Relaxed structures: amorphous SiO2/HfO2 with an oxide layer of 75% Ga and 25% Mg

Each slab has the added oxide between SiO2 below and HfO2 above. Learned potentials melted, quenched and relaxed it. DFT then relaxed only its middle, for up to 12 steps.

A slab (Ga6Hf24Mg2O107Si24), relaxed in r2SCAN:
163
Lattice="10.5 0 0 0 10.5 0 0 0 28" pbc="T T F"
O 7.487 4.775 5.08
O 4.785 4.361 5.189
O 6.222 2.207 5.352
O 2.153 3.563 5.549
O 9.976 4.324 5.513
O 9.567 6.902 5.545
Si 6.265 3.812 5.638
O 0.274 1.742 5.839
Si 8.825 5.439 5.843
O 1.538 8.068 5.765
O 9.984 9.557 5.934
O 6.051 10.086 5.912
O 8.296 1.01 6.005
Si 0.625 3.317 6.083
Si 3.409 4.463 6.072
O 2.889 5.972 6.093
O 4.306 8.141 6.169
Si 6.728 1.001 6.336
Si 10.488 8.053 6.283
Si 9.77 0.587 6.426
Si 2.859 7.511 6.533
Si 5.507 8.925 6.915
O 6.395 3.799 7.258
O 8.242 5.737 7.329
O 6.797 7.999 7.353
O 0.604 3.731 7.637
O 3.838 4.085 7.606
O 0.049 7.833 7.934
O 9.853 0.628 8.033
O 6.477 1.127 7.963
Si 7.15 6.618 8.146
O 2.609 7.785 8.117
O 4.895 9.647 8.233
Si 5.287 4.387 8.268
O 5.663 5.964 8.334
Si 1.31 8.365 8.916
Si 5.907 0.055 9.122
O 1.21 9.963 9.138
Si 1.044 3.638 9.18
Si 0.232 0.743 9.357
O 1.19 2.044 9.454
O 7.815 7.007 9.529
O 5.072 3.757 9.731
O 2.394 4.292 9.783
O 10.306 4.486 9.804
O 6.885 9.516 9.964
O 5.061 0.809 10.263
O 1.63 7.989 10.54
Si 7.831 8.281 10.515
O 9.691 0.992 10.588
Si 3.729 3.939 10.656
O 9.28 8.745 10.838
Si 9.681 4.568 11.273
Si 3.951 0.979 11.416
O 3.449 2.506 11.397
O 8.066 4.489 11.444
O 2.747 10.382 11.371
O 4.023 5.149 11.65
O 4.149 8.282 11.701
Si 2.621 8.774 11.68
O 7.142 7.4 11.894
Si 9.866 1.679 12.047
O 10.355 3.268 12.023
O 9.932 6.01 12.041
Mg 10.486 7.884 11.976
Ga 8.057 5.869 12.658
Ga 5.647 8.232 12.702
O 0.52 0.84 12.787
O 4.678 0.737 12.881
O 8.514 1.842 12.951
O 1.686 8.44 13.018
Ga 4.351 5.348 13.382
O 6.814 9.52 13.359
O 9.578 8.693 13.73
Mg 6.945 1.054 13.995
O 5.806 4.42 13.999
O 4.941 7.075 13.994
Ga 8.967 3.259 14.262
O 8.491 5.119 14.3
Si 8.082 9.036 14.335
Si 4.092 0.672 14.42
Ga 1.045 1.487 14.367
O 2.964 4.986 14.441
O 2.925 1.865 14.514
Hf 0.77 8.6 14.93
O 3.691 9.656 14.857
O 0.085 2.869 14.974
O 7.393 2.707 15.125
O 7.606 7.691 15.088
O 8.215 10.455 15.135
O 5.337 1.036 15.325
Si 6.263 3.849 15.432
Ga 3.261 3.549 15.455
O 1.125 10.498 15.481
Hf 4.164 7.878 15.669
O 10.306 7 15.78
O 2.275 7.455 15.932
Hf 8.412 6.215 16.242
O 4.934 3.359 16.292
O 6.881 4.83 16.602
O 2.327 4.144 16.901
O 6.337 9.778 16.95
O 9.825 4.85 17.003
O 9.875 9.588 16.97
Hf 8.126 0.361 17.136
Hf 1.102 5.863 17.058
O 2.899 1.294 17.288
O 5.059 7.427 17.308
Hf 4.926 0.827 17.515
O 9.577 1.741 17.489
Hf 0.908 0.649 17.55
O 6.789 1.813 17.729
O 8.101 7.356 17.935
O 0.762 7.185 18.391
Hf 6.145 3.656 18.518
Hf 6.257 8.519 18.494
Hf 2.846 3.157 18.632
Hf 9.899 3.489 18.561
Hf 9.829 8.446 18.626
O 1.063 2.191 18.846
O 4.641 2.221 18.906
O 4.78 9.903 18.935
O 8.039 4.294 19.033
O 1.058 4.677 18.966
O 4.489 4.684 18.991
O 8.043 9.823 18.95
O 0.851 9.9 19.02
O 2.786 3.443 20.664
O 6.288 3.44 20.662
O 9.783 3.442 20.661
O 2.79 8.693 20.668
O 6.283 8.691 20.662
O 9.785 8.691 20.664
O 2.785 0.721 20.86
O 6.284 0.719 20.861
O 9.785 0.718 20.858
O 2.786 5.971 20.858
O 6.286 5.968 20.856
O 9.786 5.97 20.859
Hf 1.035 4.858 21.146
Hf 4.535 4.856 21.145
Hf 8.035 4.856 21.145
Hf 1.035 10.108 21.149
Hf 4.534 10.106 21.15
Hf 8.033 10.107 21.146
Hf 2.785 2.194 22.248
Hf 6.285 2.194 22.249
Hf 9.784 2.194 22.246
Hf 6.286 7.443 22.246
Hf 9.786 7.443 22.249
Hf 2.787 7.442 22.25
O 1.032 3.49 22.62
O 4.536 3.489 22.62
O 8.035 3.49 22.622
O 1.034 8.739 22.624
O 4.538 8.738 22.626
O 8.033 8.74 22.621
O 1.034 1.049 22.673
O 4.533 1.047 22.675
O 8.035 1.048 22.671
O 1.036 6.297 22.673
O 4.537 6.295 22.671
O 8.036 6.297 22.67

A slab (Ga6Hf24Mg2O107Si24), relaxed in r2SCAN:
163
Lattice="10.5 0 0 0 10.5 0 0 0 29" pbc="T T F"
O 8.751 1.072 5.493
O 0.899 1.515 5.609
O 9.747 3.645 5.7
O 7.981 8.925 5.77
O 6.188 0.344 5.97
O 3.649 1.097 6.024
O 9.071 6.394 5.976
Si 9.928 2.061 6.08
Si 7.746 10.481 6.21
O 7.373 4.471 6.349
Si 8.949 4.845 6.482
Si 2.13 1.106 6.608
Si 8.864 7.868 6.652
O 10.311 8.581 6.731
Si 5.07 1.144 6.823
O 5.533 2.681 6.989
O 1.906 10.106 7.184
Si 6.373 3.944 7.499
O 9.815 1.931 7.709
O 2.064 2.247 7.741
O 8.029 0.079 7.816
O 5.334 5.141 7.84
Si 0.784 9.171 7.868
O 9.45 4.824 8.039
O 8.181 7.773 8.136
O 4.922 0.519 8.323
Si 9.256 0.728 8.648
O 1.421 7.861 8.553
O 7.304 3.575 8.793
O 10.433 10.126 8.88
O 3.167 4.187 8.99
Si 4.35 5.271 9.109
Si 2.384 2.801 9.204
O 3.718 6.763 9.188
Si 8.526 4.5 9.359
Si 8.026 7.527 9.691
Si 2.326 7.324 9.798
Si 4.716 0.923 9.867
O 3.362 1.764 9.959
O 8.161 5.935 9.964
O 8.794 1.111 10.113
O 1.139 3.002 10.211
O 6.601 7.928 10.351
O 9.123 8.464 10.413
O 5.925 1.717 10.599
O 9.011 3.634 10.633
O 4.98 5.02 10.589
O 1.58 6.22 10.714
O 4.608 10.081 10.702
O 2.647 8.479 10.889
Si 8.954 2.164 11.284
Si 3.842 9.143 11.726
Si 1.096 3.062 11.862
Si 6.491 7.77 11.981
Si 9.34 8.446 12.032
Si 6.253 2.104 12.142
Si 5.54 4.972 12.115
O 10.266 2.096 12.248
O 6.496 3.68 12.181
Si 0.863 6.11 12.183
O 10.006 6.972 12.16
O 7.848 1.683 12.422
O 0.634 4.527 12.358
O 6.514 6.22 12.358
O 5.016 8.278 12.414
O 2.33 2.418 12.572
O 7.801 8.496 12.633
O 10.272 9.646 12.583
O 3.155 9.924 12.975
O 5.179 1.6 13.216
O 4.527 4.773 13.371
O 1.687 6.666 13.48
Hf 1.233 10.351 13.808
Mg 3.513 3.066 13.971
Ga 4.351 0.27 14.236
Mg 9.159 1.885 14.162
O 9.853 6.599 14.726
Si 0.836 7.159 14.82
O 2.839 1.076 14.896
O 0.338 1.178 14.92
O 1.054 8.776 14.914
O 8.987 3.551 15.132
Ga 5.428 5.009 15.143
O 7.032 5.71 15.062
O 5.463 9.756 15.141
O 2.009 3.75 15.213
Ga 8.748 5.333 15.375
O 8.026 1.156 15.629
O 4.798 3.281 15.688
O 8.105 8.409 15.911
O 4.285 6.087 16.084
O 1.454 6.557 16.203
Hf 7.053 10.059 16.212
Hf 1.638 2.113 16.299
Ga 2.724 5.121 16.291
Ga 8.332 2.734 16.658
O 8.942 5.389 17.311
O 10.126 2.217 17.363
O 6.007 0.852 17.516
O 3.057 1.107 17.539
Hf 4.793 2.536 17.561
O 6.831 3.378 17.586
O 2.768 3.562 17.565
Hf 8.192 7.414 17.57
O 6.366 6.432 17.912
O 2.85 6.071 18.055
Ga 1.361 7.351 18.062
Hf 4.529 7.295 18.187
O 7.407 9.203 18.189
O 10.074 7.455 18.291
O 2.53 8.697 18.261
O 4.843 9.133 19.01
O 4.806 3.872 19.11
Hf 6.728 4.776 19.174
Hf 9.895 5.383 19.244
Hf 3.003 10.439 19.185
Hf 6.416 0.003 19.321
Hf 9.977 2.136 19.346
O 0.813 3.79 19.386
Hf 2.746 4.617 19.404
O 8.614 3.761 19.451
O 1.214 1.015 19.726
O 8.203 1.088 19.736
O 4.652 1.109 19.763
O 1.241 6.243 19.799
O 4.616 6.309 19.837
O 8.133 6.304 19.777
O 2.941 5.05 21.43
O 6.443 5.052 21.428
O 9.949 5.058 21.433
O 2.943 10.302 21.425
O 6.447 10.301 21.426
O 9.942 10.307 21.428
O 2.944 2.328 21.622
O 6.446 2.328 21.622
O 9.945 2.335 21.619
O 2.944 7.577 21.624
O 6.446 7.578 21.623
O 9.946 7.584 21.622
Hf 1.192 1.217 21.908
Hf 4.694 1.215 21.91
Hf 8.196 1.216 21.911
Hf 1.194 6.465 21.916
Hf 4.694 6.464 21.913
Hf 8.197 6.467 21.912
Hf 2.944 3.8 23.013
Hf 6.445 3.799 23.011
Hf 9.945 3.801 23.014
Hf 2.946 9.051 23.01
Hf 6.446 9.051 23.011
Hf 9.946 9.053 23.012
O 1.193 2.651 23.437
O 4.695 2.651 23.436
O 8.197 2.652 23.439
O 1.195 5.094 23.393
O 4.693 5.093 23.386
O 8.192 5.093 23.383
O 1.195 7.905 23.44
O 4.695 7.902 23.436
O 8.196 7.902 23.439
O 1.193 10.346 23.381
O 4.694 10.343 23.382
O 8.193 10.344 23.386

A slab (Ga6Hf24Mg2O107Si24), relaxed in r2SCAN:
163
Lattice="10.5 0 0 0 10.5 0 0 0 29" pbc="T T F"
O 8.5 3.417 5.177
O 6.526 1.433 5.696
Si 7.221 2.867 6.097
O 3.839 0.305 6.265
O 5.876 3.805 6.31
Si 9.366 3.855 6.567
Si 5.399 0.698 6.662
O 9.153 5.465 6.719
O 0.466 3.497 6.787
O 6.089 9.77 6.93
O 1.533 9.385 7.117
Si 2.679 0.043 7.413
O 8.234 2.994 7.449
O 3.312 3.668 7.41
O 7.688 7.738 7.507
O 1.906 1.447 7.645
Si 4.943 3.433 7.621
Si 1.785 3.06 7.712
Si 8.811 6.591 7.84
O 5.182 1.82 7.852
O 10.291 7.312 8.032
Si 6.584 8.789 8.097
Si 1.046 8.331 8.295
O 2.461 7.602 8.739
O 5.242 8.067 8.72
O 5.672 4.279 8.8
O 3.459 9.999 8.759
O 8.081 5.749 9.038
O 7.314 9.8 9.146
O 1.367 3.552 9.208
Si 3.756 8.474 9.291
O 0.505 9.265 9.509
Si 6.769 5.018 9.717
O 3.15 5.285 10.595
O 5.777 6.026 10.6
O 7.335 3.862 10.697
Si 2.043 4.017 10.669
Si 7.775 9.915 10.656
O 3.85 7.892 10.814
Si 10.484 8.577 10.934
O 0.171 6.99 11.012
O 8.877 8.804 11.015
Si 4.248 6.339 11.098
O 2.931 2.782 11.236
O 8.407 0.782 11.28
O 6.349 9.686 11.366
O 0.928 4.402 11.748
O 5.367 2.627 12.108
Si 6.754 3.443 12.145
O 0.746 9.252 12.224
Ga 0.203 5.884 12.455
Si 3.79 2.543 12.604
O 4.448 6.335 12.805
Si 8.384 1.092 12.879
O 6.677 4.884 12.906
O 6.764 7.709 12.875
Si 6.263 9.274 12.91
O 7.834 2.603 12.999
Si 6.055 6.322 13.31
O 4.731 9.396 13.327
O 3.301 1.265 13.406
O 1.594 7.052 13.44
O 3.686 3.838 13.617
O 7.273 10.485 13.569
O 9.707 0.937 13.744
Si 1.23 8.665 13.658
O 9.499 5.729 13.772
O 2.514 9.364 14.339
Ga 3.075 6.494 14.382
O 10.49 8.732 14.745
Ga 8.145 5.521 14.887
O 6.349 6.219 14.875
Si 4.298 9.154 14.899
Ga 2.665 0.864 15.129
Si 3.379 3.84 15.225
Ga 10.039 0.037 15.282
O 6.037 9.105 15.346
O 6.244 1.977 15.427
O 2.488 5.175 15.443
O 4.08 7.603 15.364
Ga 6.784 0.265 15.568
O 2.656 2.561 15.767
O 4.854 4.179 15.971
O 4.102 10.413 15.956
O 1.112 0.352 16.142
O 7.696 4.133 16.087
Si 6.258 3.338 16.249
O 8.455 10.332 16.202
O 8.396 6.666 16.351
Mg 6.489 7.466 16.403
Mg 10.025 7.676 16.363
O 10.358 6.345 17.834
O 6.5 0.758 17.925
O 6.121 3.366 17.878
O 10.059 8.941 17.91
O 10.099 3.864 18.027
Hf 8.505 5.209 18.003
O 6.417 6.032 17.964
O 6.53 8.733 17.987
O 3.016 0.992 18.077
O 9.932 0.986 18.116
O 3.042 6.239 18.055
O 2.939 9.004 18.064
O 2.989 3.761 18.162
Hf 4.643 10.278 18.273
Hf 1.268 10.428 18.256
Hf 1.366 5.046 18.449
Hf 4.668 5.019 18.417
Hf 8.288 10.28 18.358
Hf 9.944 2.455 19.523
O 8.389 6.525 19.532
Hf 3.031 7.672 19.548
Hf 6.497 2.292 19.577
Hf 3.001 2.36 19.587
Hf 6.535 7.53 19.567
Hf 10.124 7.693 19.557
O 4.771 1.217 19.78
O 8.2 1.239 19.835
O 1.226 1.326 19.771
O 8.155 3.812 19.779
O 4.772 6.497 19.844
O 1.292 6.506 19.89
O 4.773 9.039 19.948
O 1.228 3.814 20.046
O 4.805 3.79 20.031
O 8.309 9.012 19.986
O 1.209 9.089 19.976
O 3.005 2.665 21.671
O 6.501 2.669 21.673
O 10.007 2.673 21.669
O 3.006 7.917 21.662
O 6.506 7.92 21.666
O 10.005 7.922 21.67
O 3.005 5.191 21.858
O 6.507 5.195 21.861
O 10.004 5.199 21.867
O 3.007 10.444 21.864
O 6.508 10.448 21.859
O 10.007 10.449 21.856
Hf 1.256 9.331 22.148
Hf 4.757 9.33 22.148
Hf 8.257 9.332 22.149
Hf 1.252 4.08 22.153
Hf 4.755 4.076 22.152
Hf 8.256 4.083 22.154
Hf 3.007 6.664 23.246
Hf 6.507 6.667 23.249
Hf 3.006 1.414 23.255
Hf 6.507 1.414 23.254
Hf 10.008 1.416 23.251
Hf 10.007 6.67 23.255
O 1.252 2.708 23.627
O 4.752 2.709 23.631
O 8.258 2.708 23.624
O 1.258 7.96 23.621
O 4.755 7.959 23.62
O 8.255 7.961 23.622
O 1.255 0.266 23.677
O 4.759 0.267 23.676
O 8.257 0.266 23.677
O 1.258 5.518 23.678
O 4.756 5.518 23.672
O 8.254 5.519 23.683

A slab (Ga6Hf24Mg2O107Si24), relaxed in r2SCAN:
163
Lattice="10.5 0 0 0 10.5 0 0 0 28" pbc="T T F"
O 1.021 2.878 5.199
O 8.848 3.365 5.179
O 9.662 0.844 5.329
O 8.934 8.699 5.326
O 3.728 3.622 5.364
O 1.872 5.429 5.386
O 8.555 5.945 5.408
O 5.6 1.878 5.667
Si 10.038 2.383 5.719
O 6.349 4.383 5.66
Si 2.183 3.877 5.794
Si 7.954 4.515 5.925
O 3.03 7.819 6.013
Si 5.149 3.364 6.112
Si 9.135 7.288 6.128
Si 8.817 10.15 6.061
O 4.617 9.996 6.181
O 7.244 10.468 6.178
Si 1.817 6.752 6.341
O 0.26 7.228 6.305
Si 5.798 0.552 6.557
Si 4.233 8.568 6.848
O 5.679 7.827 7.043
O 10.024 2.492 7.346
O 2.139 3.711 7.415
O 8.171 4.303 7.54
O 8.223 7.359 7.486
O 9.385 9.998 7.562
O 4.959 3.397 7.74
O 2.187 6.271 7.852
O 5.723 0.973 8.139
Si 6.803 7.678 8.212
Si 9.48 3.697 8.288
O 0.044 4.913 8.391
Si 1.66 4.864 8.447
O 3.749 8.803 8.362
O 1.15 9.013 8.36
Si 10.202 9.527 8.843
Si 5.176 2.303 8.901
O 6.277 6.478 9.194
O 6.859 8.972 9.239
Si 2.492 9.041 9.401
O 0.049 0.458 9.572
O 3.752 2.397 9.693
O 9 3.19 9.731
O 9.268 8.684 9.841
O 2.047 4.448 9.981
O 6.215 2.542 10.12
O 3.309 10.131 10.241
O 4.569 4.866 10.303
Mg 5.123 9.429 10.25
O 2.179 7.78 10.422
Si 3.468 3.739 10.539
Si 5.598 6.092 10.622
Si 7.975 9.354 10.741
O 6.617 0.116 10.997
O 4.626 7.38 11.141
Si 10.445 0.569 11.174
Si 9.181 3.09 11.315
Si 6.518 1.668 11.457
O 10.458 2.154 11.626
O 9.008 10.437 11.555
O 6.634 5.62 11.732
O 1.296 10.467 11.726
Si 3.058 7.515 11.787
O 7.419 8.288 11.772
O 9.615 4.527 11.929
Mg 1.293 4.642 11.934
O 7.878 2.426 12.049
O 3.036 3.46 12.06
O 2.471 6.175 12.492
O 5.608 1.923 12.778
O 3.077 8.82 12.754
Ga 7.332 6.892 12.902
Si 2.233 10.205 13.019
Ga 3.915 2.629 13.533
O 3.121 0.932 13.585
Si 9.531 4.933 13.599
O 8.936 6.396 13.719
O 0.631 4.837 13.819
O 1.032 9.877 14.07
O 8.675 3.752 14.303
O 6.268 6.97 14.325
Hf 7.12 2.508 14.381
O 5.472 3.753 14.512
Ga 2.251 5.487 14.46
O 7.527 0.606 14.737
O 2.899 3.695 14.79
O 3.643 6.611 14.936
Ga 5.393 5.597 15.035
Ga 0.825 0.191 15.579
O 1.625 5.663 16.332
O 9.95 1.086 16.365
O 1.899 1.563 16.47
O 7.361 2.438 16.502
O 6.805 5.49 16.514
Hf 8.152 10.494 16.498
O 7.014 8.736 16.559
O 9.507 8.821 16.614
O 1.725 9.198 16.584
O 4.435 1.8 16.742
Hf 3.145 3.43 16.809
O 4.214 5.24 16.844
O 9.359 5.316 16.78
O 4.27 8.918 16.79
Hf 3.108 7.158 16.884
Hf 8.203 7.125 16.957
Hf 3.189 0.104 17.24
Ga 8.225 3.904 17.27
Hf 0.469 5.404 18.04
O 6.854 0.247 18.051
O 1.581 3.602 18.07
Hf 0.403 1.753 18.168
Hf 5.853 2.011 18.232
Hf 0.37 8.895 18.186
Hf 5.773 8.882 18.175
Hf 5.668 5.396 18.262
O 1.603 7.167 18.303
O 9.601 3.424 18.532
O 6.909 7.117 18.502
O 1.684 0.159 18.611
O 6.896 3.766 18.6
O 4.361 7.119 18.598
O 9.592 7.137 18.58
O 4.472 0.119 18.748
O 9.597 0.107 18.659
O 4.359 3.532 18.651
O 0.267 1.857 20.302
O 5.52 1.86 20.322
O 0.267 5.352 20.306
O 5.517 5.359 20.321
O 0.267 8.858 20.304
O 5.52 8.854 20.32
O 2.991 1.856 20.509
O 8.238 1.853 20.506
O 2.993 5.353 20.512
O 8.238 5.355 20.499
O 2.994 8.858 20.511
O 8.239 8.853 20.496
Hf 4.108 0.107 20.803
Hf 9.356 0.104 20.783
Hf 4.109 3.604 20.807
Hf 9.356 3.605 20.784
Hf 4.11 7.106 20.804
Hf 9.358 7.104 20.784
Hf 1.515 1.854 21.892
Hf 6.774 1.853 21.903
Hf 1.519 5.351 21.894
Hf 6.775 5.354 21.901
Hf 1.519 8.855 21.892
Hf 6.776 8.851 21.899
O 0.223 0.11 22.257
O 2.664 0.105 22.325
O 5.479 0.107 22.275
O 7.922 0.098 22.317
O 0.225 3.604 22.259
O 2.667 3.602 22.328
O 5.48 3.608 22.28
O 7.923 3.605 22.317
O 0.226 7.105 22.258
O 2.665 7.104 22.321
O 5.479 7.106 22.28
O 7.923 7.104 22.315

A slab (Ga6Hf24Mg2O107Si24), relaxed in r2SCAN:
163
Lattice="10.5 0 0 0 10.5 0 0 0 29" pbc="T T F"
O 0.058 4.29 5.43
O 0.013 8.662 5.422
O 9.067 2.102 5.539
O 8.322 10.027 5.501
O 1.52 6.485 5.673
O 8.272 7.332 5.696
O 6.614 1.457 5.82
O 2.605 4.09 5.795
O 2.578 8.879 5.762
O 8.034 4.657 5.892
Si 9.26 3.594 6.099
Si 9.034 8.709 6.072
Si 8.101 0.973 6.175
Si 1.323 4.971 6.17
Si 1.286 8.006 6.15
O 4.821 10.1 6.185
O 4.25 2.17 6.279
O 4.728 7.453 6.316
O 4.949 4.838 6.618
Si 3.943 8.838 6.612
Si 5.319 1.043 6.675
Si 3.852 3.66 6.707
Si 8.076 6.075 6.699
Si 5.199 6.271 7.322
O 6.773 6.34 7.583
O 9.481 3.463 7.716
O 9.126 8.83 7.696
O 8.233 0.871 7.798
O 1.112 4.947 7.798
O 9.29 6.03 7.781
O 1.049 8.034 7.763
O 3.565 8.89 8.191
O 5.707 0.946 8.265
O 3.523 3.583 8.268
Si 10.117 4.784 8.42
Si 10.39 8.672 8.699
O 4.507 6.543 8.77
Si 7.152 0.854 9.017
O 1.491 1.993 9.044
O 0.261 10.185 9.101
Si 3.795 7.856 9.444
Si 2.698 2.995 9.54
O 7.193 2.299 9.78
Si 0.579 0.997 9.982
O 9.765 1.976 10.049
O 10.101 4.77 10.001
O 10.291 7.791 10.062
O 7.403 10.226 10.12
O 2.359 7.637 10.175
O 2.072 4.233 10.382
O 4.765 8.393 10.648
O 3.631 2.347 10.751
Si 8.44 2.425 10.763
Si 1.034 7.502 11.079
Si 0.719 4.559 11.17
O 1.123 0.639 11.409
O 8.369 3.858 11.504
Si 7.504 10.439 11.742
O 0.902 6.043 11.809
O 8.283 1.372 12.01
O 8.249 6.537 12.017
O 6.03 4.996 12.108
Si 7.599 5.087 12.219
Si 4.644 8.006 12.243
O 3.781 6.668 12.313
O 8.374 9.181 12.264
Si 3.757 2.47 12.364
O 0.312 3.552 12.351
O 0.947 8.421 12.425
O 6.106 10.448 12.444
Mg 1.908 10.149 12.825
O 5.319 2.346 12.907
O 6.136 7.809 12.936
Si 7.749 7.836 12.907
O 3.451 3.917 13.099
O 3.795 9.144 13.075
O 3.158 1.189 13.194
Ga 4.715 0.174 13.57
Ga 3.129 5.696 13.639
Hf 9.353 3.103 13.695
O 7.836 4.548 13.8
Hf 5.585 4.088 13.851
O 8.55 7.706 14.326
Hf 0.274 7.852 14.314
O 8.601 1.521 14.585
O 1.809 6.442 14.611
O 4.576 5.482 14.863
O 0.92 9.466 15.049
Ga 6.943 1.354 15.175
O 10.327 3.678 15.205
O 5.462 0.247 15.25
O 6.269 3.114 15.482
O 10.198 6.607 15.816
O 6.361 7.178 16.224
Hf 8.217 6.637 16.328
O 2.556 4.043 16.461
Hf 1.484 5.829 16.602
Ga 4.911 6.199 16.573
Ga 10.289 3.045 16.898
O 6.999 1.13 17.013
Mg 1.133 10.265 16.96
O 3.153 0.488 17.111
O 7.956 4.862 17.116
O 3.282 6.609 17.211
O 0.962 1.737 17.32
Hf 5.128 0.118 17.445
Hf 6.635 3.29 17.543
Hf 2.837 2.486 17.576
O 1.146 7.661 17.69
O 0.266 4.639 17.788
O 9.589 9.783 17.814
O 8.817 2.56 17.878
O 5.207 4.852 17.925
O 4.522 8.823 17.918
O 4.893 2.175 18.003
O 8.785 7.031 18.204
Hf 8.355 0.639 18.472
Hf 2.948 8.077 18.756
Hf 9.221 5.112 19.019
Hf 10.201 8.261 19.104
O 6.584 10.315 19.076
O 1.411 9.53 19.221
Ga 3.964 4.874 19.323
O 2.74 3.42 19.421
O 7.254 3.607 19.457
O 2.929 6.292 19.837
O 0.17 6.463 19.791
O 8.485 0.756 20.445
O 0.549 1.237 20.65
O 10.467 4.191 20.62
O 3.435 8.897 20.621
O 8.446 5.57 20.809
O 5.029 4.784 20.926
O 8.618 8.401 20.865
O 5.934 8.158 21.007
Hf 1.537 2.953 21.171
Hf 6.521 3.265 21.192
Hf 1.822 10.107 21.207
O 5.826 1.344 21.347
Hf 6.963 10.004 21.274
Hf 1.429 6.215 21.428
O 0.971 8.183 21.543
O 2.849 1.504 21.698
Hf 7.1 6.687 21.954
Hf 9.52 1.189 22.117
O 8.154 2.684 22.239
O 2.465 4.41 22.177
Hf 9.309 4.497 22.334
Hf 4.308 8.324 22.41
O 7.031 4.76 22.641
O 3.012 6.737 22.636
Hf 9.693 8.467 22.576
Hf 4.319 4.997 22.74
O 0.341 10.239 22.727
Hf 4.435 1.094 22.78
O 0.117 2.877 22.76
O 10.392 6.157 22.82
O 8.343 10.145 22.782
O 3.114 9.886 22.94
O 5.627 9.905 22.9
O 5.397 6.71 23.173
O 4.766 3.044 23.255
O 8.159 7.445 23.347

A slab (Ga6Hf24Mg2O107Si24), relaxed in r2SCAN:
163
Lattice="10.5 0 0 0 10.5 0 0 0 28" pbc="T T F"
O 4.976 3.59 5.107
O 7.311 4.863 5.159
O 5.118 6.359 5.168
O 6.064 8.851 5.219
O 5.819 0.955 5.308
O 8.28 0.032 5.44
O 8.697 2.614 5.413
O 0.345 1.408 5.486
O 3.318 1.573 5.585
Si 5.746 4.946 5.624
O 3.46 8.271 5.822
Si 6.719 10.214 5.844
Si 4.845 2.131 5.859
O 9.864 5.05 5.917
Si 5.002 7.804 5.897
Si 9.296 1.217 5.989
Si 8.514 4.124 5.971
Si 1.825 1.175 6.163
O 1.703 10.051 6.169
O 1.164 7.209 6.374
Si 2.095 8.552 6.649
Si 0.31 5.913 6.948
O 5.679 4.941 7.256
O 5.481 2.404 7.369
O 1.847 2.175 7.451
O 7.958 3.794 7.467
O 5.318 7.782 7.497
O 6.62 9.999 7.481
O 9.252 0.925 7.619
O 1.253 4.799 7.681
Si 6.4 3.652 7.94
O 9.771 6.56 7.974
O 2.117 8.838 8.248
Si 1.799 3.466 8.43
Si 5.643 9.071 8.43
O 8.858 8.914 8.648
O 4.357 10.012 8.748
Si 8.796 0.051 8.9
Si 9.541 7.548 9.235
O 3.125 3.919 9.254
Si 2.879 9.694 9.375
O 7.451 0.728 9.539
O 0.724 2.82 9.516
O 6.517 3.284 9.514
O 2.12 0.578 9.709
O 6.34 8.627 9.792
O 9.951 0.416 10.002
O 0.381 7.754 10.136
Si 0.771 1.35 10.201
O 8.445 6.878 10.176
Si 6.774 1.939 10.389
O 2.402 6.089 10.573
O 2.796 8.724 10.674
Si 3.132 4.63 10.755
O 5.346 1.506 11.045
Si 1.747 7.498 10.986
O 4.616 4.781 11.383
Si 6.511 8.799 11.394
O 7.809 2.172 11.629
O 2.222 3.755 11.735
Si 8.079 6.517 11.696
O 0.709 1.441 11.821
O 8.037 4.954 11.758
O 5.162 9.529 11.893
O 7.844 9.583 11.927
O 6.651 7.289 12.032
Si 4.891 0.578 12.308
Mg 9.309 1.082 12.44
O 3.286 0.666 12.62
Ga 2.222 2.219 12.649
O 1.526 7.661 12.602
Ga 7.879 3.576 12.828
O 9.115 7.189 12.772
Ga 4.89 4.575 13.154
O 5.74 0.941 13.612
Ga 8.461 8.835 13.575
Mg 2.719 9.26 13.595
O 9.298 2.807 13.681
O 3.89 3.151 13.82
Ga 0.342 6.852 13.862
O 6.53 4.073 13.973
O 0.132 5.045 14.024
O 4.574 6.122 14.131
O 9.376 10.485 14.056
O 1.333 2.548 14.316
Si 10.492 3.526 14.52
O 4.389 8.958 14.543
O 1.456 10.123 14.745
O 9.956 8.22 14.787
O 7.098 9.017 14.789
Si 10.457 9.787 15.067
Ga 3.137 6.125 15.276
O 1.697 7.207 15.278
Hf 5.633 7.716 15.324
Hf 5.875 0.324 15.466
Hf 3.077 2.688 15.515
O 2.347 4.572 15.776
O 6.959 1.922 15.933
O 10.207 3.413 16.14
Hf 6.647 3.859 16.053
O 7.088 6.019 16.216
O 4.144 1.133 16.369
O 4.775 3.618 16.544
O 4.327 6.706 16.618
O 10.199 9.706 16.71
O 5.584 9.254 16.822
O 10.097 6.177 16.994
Hf 0.968 7.921 17.206
Hf 0.905 4.552 17.348
O 2.353 2.945 17.689
O 2.554 8.965 17.693
O 7.743 4.03 17.815
Hf 8.305 6.158 17.795
O 2.002 6.183 18.033
O 7.909 8.025 18.15
O 7.819 0.806 18.299
Hf 4.158 2.646 18.339
Hf 4.276 9.585 18.269
Hf 8.95 2.402 18.522
Hf 3.926 6.184 18.483
Hf 9.004 9.696 18.45
O 4.893 0.901 18.945
O 10.277 0.948 18.943
O 10.314 4.083 18.909
O 4.863 4.454 18.939
O 10.486 8.171 18.906
O 4.931 7.823 18.986
O 3.781 2.639 20.572
O 9.032 2.635 20.571
O 3.783 6.132 20.567
O 9.03 6.137 20.567
O 3.78 9.649 20.564
O 9.029 9.648 20.563
O 1.056 2.638 20.77
O 6.306 2.634 20.761
O 1.053 6.135 20.764
O 6.304 6.13 20.768
O 1.054 9.639 20.761
O 6.303 9.634 20.764
Hf 5.187 0.885 21.053
Hf 10.437 0.887 21.055
Hf 5.188 4.381 21.058
Hf 10.44 4.384 21.059
Hf 5.193 7.883 21.054
Hf 10.441 7.887 21.051
Hf 2.526 6.135 22.15
Hf 2.525 9.639 22.148
Hf 7.776 9.636 22.15
Hf 2.524 2.636 22.158
Hf 7.771 2.632 22.154
Hf 7.776 6.131 22.152
O 3.814 0.887 22.526
O 9.063 0.884 22.528
O 3.816 4.386 22.53
O 9.063 4.386 22.527
O 3.817 7.888 22.52
O 9.068 7.888 22.52
O 1.372 0.884 22.582
O 6.62 0.885 22.579
O 1.375 4.388 22.585
O 6.623 4.38 22.583
O 1.379 7.887 22.573
O 6.629 7.882 22.579
